Relaxed surfaces of KLiTa2W16S30Se6 (P-3m1)

Miller indices refer to the conventional cell with roughly a = 9.6 Å, c = 14.3 Å. A slab's termination, or an adsorbate's site, needn't be the most stable one. Unless it was free, the lattice is the bulk crystal's, which may come from another functional.

A (10-12) slab (4 K, 4 Li, 120 S, 24 Se, 8 Ta and 64 W atoms), relaxed in r2SCAN+rVV10:
224
Lattice="19.2636 0 0 0 21.9527 0 0 0 26.4037" pbc="T T F"
S 4.741 14.973 6.605
Se 11.097 16.211 6.82
Se 1.731 16.21 6.985
S 14.432 15.816 7.674
S 1.994 6.411 7.831
S 17.232 6.391 7.831
S 8.606 6.72 7.878
S 10.667 6.714 7.876
Se 7.886 16.432 7.913
S 5.832 6.296 8.033
S 13.423 6.271 8.029
Li 4.849 10.699 7.974
S 19.254 3.121 8.273
S 9.626 3.535 8.304
S 3.121 12.466 8.323
S 6.496 12.481 8.303
S 12.779 12.573 8.326
S 16.182 12.769 8.338
W 3.149 14.757 8.35
W 6.206 14.773 8.297
Se 17.952 16.875 8.307
S 12.803 3.032 8.366
S 3.216 3.113 8.369
S 6.448 3.052 8.356
S 16.029 3.097 8.376
S 9.624 12.534 8.368
S -0.001 12.705 8.412
W 9.811 14.822 8.397
W 12.35 14.822 8.361
W 0.309 14.981 8.536
W 16.332 15.098 8.498
K 18.932 20.119 8.903
W 1.573 4.725 9.079
W 17.666 4.716 9.083
W 7.699 4.942 9.059
W 11.558 4.929 9.062
W 4.897 4.643 9.199
W 14.35 4.627 9.203
Se 4.81 0.8 10
Se 14.44 0.773 10.008
S 1.583 0.842 10.13
S 17.656 0.839 10.138
S 11.203 0.936 10.124
S 8.056 0.955 10.113
Ta 4.818 12.857 10.148
Ta 14.48 13.042 10.127
W 1.628 12.938 10.219
W 8.01 12.917 10.167
W 11.193 12.912 10.208
W 17.697 13.067 10.243
S 4.817 10.406 10.318
S 1.569 10.536 10.284
S 8.042 10.51 10.278
S 11.228 10.517 10.284
S 14.465 10.603 10.26
S 17.656 10.656 10.272
S 9.63 5.246 10.639
S 6.378 14.682 10.624
S 12.74 14.793 10.638
Ta 9.634 2.721 10.686
S 3.261 14.699 10.672
W 16.075 2.545 10.766
W 3.163 2.562 10.756
W 6.41 2.62 10.752
W 12.847 2.597 10.763
Ta 19.252 2.571 10.758
S 3.19 5.015 10.842
S 19.251 5.146 10.798
S 16.08 14.838 10.756
Se 9.599 14.862 10.809
S 16.053 4.999 10.851
Se 0.133 14.908 10.944
S 6.376 5.043 11.009
S 12.877 5.023 11.017
Se 16.06 20.519 11.844
Se 3.197 20.57 11.844
Se 6.468 20.595 11.831
Se 12.794 20.557 11.845
W 3.185 10.892 12.044
W 6.451 10.871 12.048
W 12.819 10.943 12.031
W 16.063 10.985 12.041
W 19.259 10.958 12.049
S 0.002 20.655 11.978
S 9.626 20.705 11.956
S 3.196 8.504 12.137
S 6.441 8.476 12.146
S 9.635 8.491 12.104
S 12.841 8.543 12.124
S 16.047 8.589 12.109
S 19.244 8.554 12.09
W 9.629 10.895 12.052
W 1.579 0.437 12.524
W 4.819 0.445 12.507
W 14.444 0.4 12.515
W 17.661 0.406 12.531
W 8.057 0.484 12.506
W 11.211 0.461 12.518
S 4.778 2.832 12.514
S 14.472 2.793 12.533
S 8.022 2.896 12.528
S 11.245 2.874 12.542
S 1.61 2.839 12.571
S 17.625 2.813 12.579
S 1.635 12.639 12.603
S 4.829 12.575 12.575
S 8.019 12.625 12.558
S 11.21 12.637 12.594
S 14.427 12.673 12.555
S 17.671 12.696 12.618
Li 9.643 4.637 13.202
Li 19.233 4.637 13.202
K 4.915 15.614 13.202
K 14.216 15.614 13.202
S 1.61 6.435 13.833
S 17.625 6.462 13.824
S 17.671 18.531 13.786
S 1.635 18.589 13.801
S 8.019 18.603 13.845
S 11.21 18.591 13.809
S 14.427 18.554 13.848
S 4.829 18.652 13.829
S 4.778 6.443 13.89
S 8.022 6.379 13.876
S 11.245 6.401 13.862
S 14.472 6.482 13.87
W 1.579 8.838 13.879
W 4.819 8.83 13.897
W 8.057 8.79 13.897
W 11.211 8.814 13.886
W 14.444 8.875 13.889
W 17.661 8.869 13.873
S 12.841 0.732 14.28
S 16.047 0.686 14.295
S 19.244 0.721 14.314
S 3.196 0.77 14.267
S 6.441 0.799 14.257
S 9.635 0.784 14.3
S 9.626 10.522 14.447
S 0.002 10.573 14.426
W 16.063 20.243 14.362
W 3.185 20.335 14.359
W 9.629 20.333 14.352
W 12.819 20.284 14.373
W 19.259 20.269 14.355
W 6.451 20.357 14.356
Se 6.468 10.633 14.572
Se 3.197 10.657 14.56
Se 12.794 10.671 14.559
Se 16.06 10.709 14.56
S 6.376 4.232 15.395
S 12.877 4.252 15.387
Se 0.133 16.319 15.46
S 19.251 4.129 15.606
S 3.19 4.26 15.562
S 16.053 4.276 15.553
W 3.163 6.712 15.648
W 12.847 6.678 15.641
W 16.075 6.73 15.638
Ta 19.252 6.704 15.646
Se 9.599 16.365 15.595
S 16.08 16.389 15.647
Ta 9.634 6.554 15.717
W 6.41 6.655 15.652
S 3.261 16.529 15.732
S 9.63 4.029 15.765
S 12.74 16.434 15.766
S 6.378 16.545 15.78
S 14.465 20.625 16.144
S 17.656 20.571 16.131
S 1.569 20.692 16.12
S 8.042 20.718 16.126
S 11.228 20.711 16.12
S 4.817 20.821 16.086
W 17.697 18.16 16.161
W 1.628 18.289 16.184
W 8.01 18.31 16.237
W 11.193 18.316 16.196
S 8.056 8.32 16.291
S 11.203 8.339 16.279
S 1.583 8.433 16.274
S 17.656 8.436 16.266
Ta 14.48 18.185 16.277
Ta 4.818 18.371 16.256
Se 4.81 8.475 16.404
Se 14.44 8.502 16.396
W 4.897 4.632 17.205
W 14.35 4.648 17.2
W 7.699 4.333 17.345
W 11.558 4.345 17.342
W 1.573 4.55 17.324
W 17.666 4.559 17.321
K 18.932 11.109 17.501
W 16.332 16.13 17.906
W 0.309 16.247 17.867
S 3.216 6.161 18.035
S 6.448 6.223 18.048
S 12.803 6.243 18.037
S 16.029 6.178 18.027
W 9.811 16.406 18.006
W 12.35 16.406 18.043
S -0.001 18.523 17.991
S 9.624 18.693 18.035
S 9.626 5.74 18.1
S 19.254 6.154 18.131
Se 17.952 14.353 18.097
W 3.149 16.47 18.054
W 6.206 16.454 18.107
S 16.182 18.458 18.066
S 6.496 18.747 18.1
S 12.779 18.655 18.077
S 3.121 18.762 18.081
S 5.832 2.979 18.37
S 13.423 3.004 18.374
Li 4.849 20.529 18.429
S 8.606 2.555 18.526
S 10.667 2.561 18.528
Se 7.886 14.796 18.491
S 1.994 2.864 18.573
S 17.232 2.883 18.572
S 14.432 15.412 18.729
Se 1.731 15.018 19.418
Se 11.097 15.017 19.583
S 4.741 16.255 19.799

A (11-22) slab (3 K, 3 Li, 90 S, 18 Se, 6 Ta and 48 W atoms), relaxed in r2SCAN+rVV10 with the first 56 atoms held:
168
Lattice="16.6828 0 0 0 17.2157 0 0 0 27.1433" pbc="T T F"
S 0.955 2.79 11.772
S 6.481 2.77 11.833
S 12.047 2.806 11.845
W 2.774 14.186 11.802
W 8.362 14.2 11.781
W 13.888 14.206 11.772
Se 12.961 11.883 12.129
Li 0 0.525 12.239
S 9.28 6.228 12.24
S 14.827 6.255 12.23
K 8.341 9.132 12.239
S 1.856 12.01 12.249
S 7.403 12.037 12.238
Se 3.722 6.382 12.349
S 4.636 15.459 12.633
S 10.202 15.495 12.646
W 2.795 4.059 12.706
W 8.321 4.064 12.698
W 13.908 4.079 12.677
S 15.727 15.475 12.707
S 14.772 1.864 13.143
W 0.021 13.297 13.119
W 5.546 13.291 13.128
W 11.116 13.311 13.098
S 3.721 1.879 13.153
S 9.271 1.909 13.174
S 0.939 5.353 13.537
Se 15.785 10.971 13.48
S 6.486 5.353 13.566
Se 12.063 5.512 13.639
S 4.63 11.113 13.576
S 10.219 11.127 13.586
Ta 0 3.148 14.01
W 5.561 3.172 14.026
W 11.122 3.194 14.041
S 1.86 14.583 13.996
S 7.386 14.632 13.955
S 12.977 14.558 13.968
W 2.78 12.399 14.444
W 13.902 12.377 14.429
S 0.955 0.938 14.515
S 6.481 0.987 14.474
S 12.047 1.012 14.502
Ta 8.341 12.422 14.46
Se 12.961 10.059 14.831
S 14.805 4.443 14.884
S 3.711 4.457 14.894
S 1.856 10.217 14.904
S 7.403 10.218 14.933
Se 9.239 4.6 14.99
W 2.795 2.28 15.342
S 4.62 13.692 15.317
S 10.252 13.706 15.327
S 15.753 13.661 15.296
W 8.321 2.274 15.351
W 13.908 2.26 15.372
Se 12.187 7.637 7.078
S 2.27 0.267 7.225
S 6.578 7.536 7.175
S 0.842 7.814 7.192
S 13.367 0.286 7.267
S 7.895 0.523 7.411
S 9.348 5.254 7.722
S 3.668 5.427 7.821
S 14.845 5.4 7.812
Se 4.656 14.792 8.006
S 15.73 14.84 8.122
S 10.208 14.855 8.177
W 0.38 16.747 8.2
Li 8.349 3.024 8.288
W 5.975 16.847 8.262
W 11.492 16.773 8.255
W 10.96 6.615 8.675
W 5.349 6.675 8.682
W 16.474 6.704 8.695
S 6.461 4.536 9.14
S 12.102 4.535 9.165
S 0.951 4.628 9.162
W 2.537 16.046 9.168
W 13.656 16.046 9.219
W 8.135 16.089 9.233
S 9.341 8.042 9.425
Se 7.452 13.732 9.413
K 0.654 10.371 9.502
S 1.866 13.818 9.538
S 12.97 13.838 9.531
S 14.817 8.055 9.575
Se 3.739 8.259 9.553
S 4.638 0.156 10.048
S 15.716 0.237 9.972
Ta 8.388 5.8 10.001
W 13.939 5.826 10.048
S 10.206 0.176 10.093
W 2.807 5.855 10.063
S 9.291 3.602 10.539
S 3.705 3.683 10.524
S 14.834 3.651 10.499
W 5.575 15.088 10.48
W 11.128 15.093 10.509
Ta 16.672 15.101 10.494
S 6.486 7.111 10.799
S 12.06 7.125 10.787
Se 4.632 12.775 10.818
Se 0.925 7.288 10.93
S 10.199 12.915 10.904
S 15.748 12.905 10.912
W 5.556 4.94 11.384
W 11.124 4.955 11.354
W 16.648 4.961 11.364
S 1.897 16.432 11.385
S 7.395 16.414 11.402
S 12.956 16.432 11.405
S 14.862 0.044 15.761
S 3.735 0.065 15.778
S 9.302 0.065 15.761
W 0.027 11.501 15.771
W 5.553 11.511 15.76
W 11.135 11.501 15.782
S 0.937 3.561 16.232
S 6.49 3.568 16.222
Se 4.607 9.179 16.236
Li 8.353 15.006 16.185
Se 12.063 3.696 16.347
S 10.179 9.322 16.288
S 15.733 9.331 16.277
W 5.58 1.397 16.643
S 1.857 12.798 16.633
S 12.987 12.775 16.611
W 11.152 1.387 16.666
W 16.681 1.386 16.654
S 7.381 12.788 16.691
W 2.71 10.61 17.09
W 8.346 10.616 17.101
W 13.895 10.623 17.094
S 6.454 16.31 17.148
S 12.1 16.316 17.084
S 0.953 16.335 17.157
K 15.87 6.26 17.49
Se 7.439 8.217 17.53
S 1.81 8.356 17.485
S 12.945 8.359 17.541
S 9.27 2.667 17.596
S 14.853 2.672 17.587
Se 3.733 2.813 17.685
W 14.153 0.468 17.932
Ta 8.52 0.449 17.998
W 3.022 0.477 17.961
S 4.597 11.809 17.983
S 10.186 11.865 17.992
S 15.718 11.895 17.971
W 11.36 9.745 18.402
Ta 0.189 9.738 18.474
W 5.817 9.746 18.458
W 10.912 16.936 18.939
W 16.297 16.957 18.942
S 6.466 1.68 18.983
S 12.088 1.684 18.966
W 5.159 16.975 18.954
Se 0.915 1.799 19.11
S 1.865 11.096 19.343
S 7.422 11.061 19.338
S 12.963 11.062 19.318
S 15.632 8.571 19.876
S 10.167 8.78 19.877
S 14.391 16.215 19.866
S 3.269 16.272 19.93
S 8.982 16.261 19.925
Se 4.624 8.725 20.065

A (10-10) slab (4 K, 4 Li, 120 S, 24 Se, 8 Ta and 64 W atoms), relaxed in r2SCAN+rVV10:
224
Lattice="14.2691 0 0 0 19.2636 0 0 0 35.0232" pbc="T T F"
S 2.836 9.624 6.567
Se 1.739 3.329 7.554
Se 1.744 15.919 7.55
W 3.72 8.327 8.278
W 3.721 10.921 8.278
S 5.002 19.257 8.534
W 3.41 1.844 8.569
S 5.081 6.38 8.577
S 5.083 12.868 8.578
W 3.412 17.405 8.568
S 5.283 3.21 8.735
S 5.286 16.039 8.737
Se 1.879 6.848 8.804
Se 1.881 12.401 8.802
W 3.383 4.625 8.867
S 5.599 9.624 8.947
W 3.385 14.623 8.866
S 1.974 19.255 9.132
W 3.851 6.652 10.703
W 3.9 9.624 10.748
W 3.851 12.597 10.703
W 4.036 2.937 10.819
W 4.037 16.311 10.819
W 3.927 19.256 10.816
S 2.384 4.716 11.088
S 2.384 14.533 11.085
S 5.449 4.875 11.502
S 5.449 14.373 11.505
Se 11.292 9.628 11.617
Se 11.228 19.255 11.607
S 5.633 1.489 11.74
S 2.365 1.557 11.725
S 2.258 8.085 11.66
S 5.479 8.069 11.676
S 2.257 11.163 11.658
S 5.479 11.18 11.677
S 2.364 17.691 11.723
S 5.632 17.759 11.741
S 9.069 9.633 11.922
S 9.003 19.25 11.935
S 11.75 3.157 12.133
S 11.782 6.451 12.146
S 11.786 12.8 12.15
S 11.753 16.093 12.138
S 8.627 3.18 12.271
S 8.657 6.459 12.259
S 8.659 12.799 12.274
S 8.629 16.063 12.286
K 14.206 4.76 13.002
K 14.21 14.49 12.991
Ta 10.264 4.811 13.137
Ta 10.271 14.44 13.149
W 10.204 1.708 13.193
W 10.25 7.912 13.195
W 10.257 11.343 13.203
W 10.211 17.538 13.2
Li 7.11 4.854 13.278
Li 7.111 14.397 13.296
Ta 3.918 4.809 13.39
Ta 3.914 14.439 13.389
W 3.943 1.584 13.517
W 3.844 8.027 13.47
W 3.842 11.222 13.469
W 3.941 17.664 13.517
S 2.354 3.203 14.375
S 5.467 3.226 14.429
S 2.308 6.382 14.359
S 5.42 6.439 14.409
Se 2.116 9.623 14.411
S 5.359 9.626 14.432
S 5.414 12.811 14.411
S 2.302 12.865 14.354
S 2.349 16.046 14.371
S 5.461 16.021 14.432
Se 2.195 19.257 14.434
S 5.452 19.255 14.502
S 11.861 1.576 14.909
S 11.89 8.039 14.925
S 11.9 11.21 14.929
S 11.871 17.676 14.914
S 11.861 4.805 14.992
S 8.755 8.045 15.048
S 11.883 14.446 14.997
S 8.728 1.581 15.058
S 8.776 4.817 15.108
S 8.766 11.226 15.06
S 8.794 14.434 15.13
S 8.739 17.649 15.07
W 10.344 3.165 15.913
W 10.357 6.456 15.915
W 10.362 9.63 15.896
W 10.381 12.801 15.931
W 10.368 16.08 15.929
W 10.337 19.253 15.893
W 3.847 6.396 16.246
W 3.836 12.852 16.244
W 3.88 3.229 16.259
W 3.814 9.624 16.27
W 3.87 16.019 16.257
W 3.871 19.256 16.303
S 5.384 8.015 17.138
S 5.376 11.239 17.14
Se 2.168 1.635 17.227
S 5.423 1.621 17.168
S 2.34 4.801 17.224
S 5.431 4.828 17.161
Se 2.129 7.977 17.219
Se 2.121 11.266 17.213
S 2.324 14.447 17.214
S 5.416 14.42 17.165
Se 2.16 17.619 17.222
S 5.416 17.621 17.171
S 11.931 0 17.728
Se 12.103 3.166 17.725
Se 12.111 6.447 17.73
S 11.948 9.619 17.738
Se 12.151 12.799 17.739
Se 12.143 16.089 17.733
S 8.848 3.181 17.784
S 8.856 6.444 17.782
S 8.856 9.645 17.787
S 8.895 12.826 17.812
S 8.888 16.05 17.815
S 8.841 19.238 17.791
W 10.401 4.81 18.649
W 10.391 1.572 18.693
W 10.402 8.047 18.695
W 10.435 11.213 18.708
W 10.458 14.441 18.682
W 10.425 17.669 18.706
W 3.928 1.637 19.039
W 3.903 7.986 19.023
W 3.89 11.264 19.022
W 3.915 17.609 19.037
W 3.934 4.812 19.059
W 3.909 14.436 19.056
S 5.478 9.632 19.822
S 5.496 19.248 19.844
S 5.543 3.22 19.895
S 5.532 6.416 19.882
S 5.506 12.84 19.892
S 5.517 16.021 19.904
S 2.411 3.226 20.043
S 2.4 6.39 20.038
S 2.389 9.62 19.955
S 2.371 12.855 20.023
S 2.381 16.026 20.028
S 2.41 19.261 19.96
S 8.805 1.576 20.523
S 8.82 4.811 20.45
Se 12.077 4.808 20.518
S 8.81 8.044 20.52
S 8.858 11.255 20.541
S 8.912 14.44 20.52
Se 12.156 14.443 20.541
S 8.852 17.627 20.543
S 11.917 1.598 20.577
S 11.923 8.019 20.582
S 11.969 11.201 20.598
S 11.963 17.683 20.593
W 10.329 3.218 21.435
W 10.331 6.401 21.435
W 10.43 12.844 21.483
W 10.427 16.039 21.482
Ta 10.358 9.626 21.563
Ta 10.353 19.256 21.562
Li 7.161 9.669 21.656
W 4.015 12.722 21.75
Li 7.161 19.212 21.674
W 4.067 3.094 21.759
W 4.06 6.527 21.752
Ta 4.001 9.626 21.803
W 4.022 16.153 21.757
Ta 4.007 19.255 21.815
K 0.066 0.042 21.95
K 0.062 9.576 21.961
S 5.645 1.622 22.681
S 5.642 8.002 22.666
S 5.612 11.267 22.678
S 5.615 17.607 22.693
S 2.522 1.645 22.819
S 2.518 7.972 22.815
S 2.485 11.266 22.803
S 2.489 17.614 22.807
S 5.268 4.816 23.017
S 5.202 14.433 23.03
S 11.907 3.245 23.227
S 8.639 3.313 23.212
S 8.639 6.306 23.211
S 11.907 6.374 23.229
Se 3.044 4.811 23.345
S 8.793 12.886 23.275
S 12.015 12.903 23.294
Se 2.98 14.438 23.335
S 8.792 15.997 23.276
S 12.014 15.98 23.292
S 8.822 9.692 23.447
S 8.823 19.19 23.45
S 11.887 0.086 23.864
S 11.887 9.533 23.867
W 10.235 1.865 24.133
W 10.344 4.809 24.137
W 10.235 7.754 24.133
W 10.42 11.469 24.249
W 10.372 14.441 24.204
W 10.42 17.414 24.249
S 12.298 4.81 25.82
S 8.673 14.442 26.005
W 10.888 0.177 26.085
W 10.886 9.442 26.086
Se 12.391 11.665 26.15
Se 12.392 17.217 26.148
S 8.988 1.592 26.217
S 8.986 8.027 26.215
W 10.861 2.958 26.384
S 9.269 4.809 26.418
W 10.86 6.661 26.384
S 9.188 11.197 26.374
S 9.19 17.686 26.375
W 10.55 13.144 26.675
W 10.551 15.738 26.674
Se 12.532 1.473 27.398
Se 12.528 8.146 27.402
S 11.435 14.441 28.385
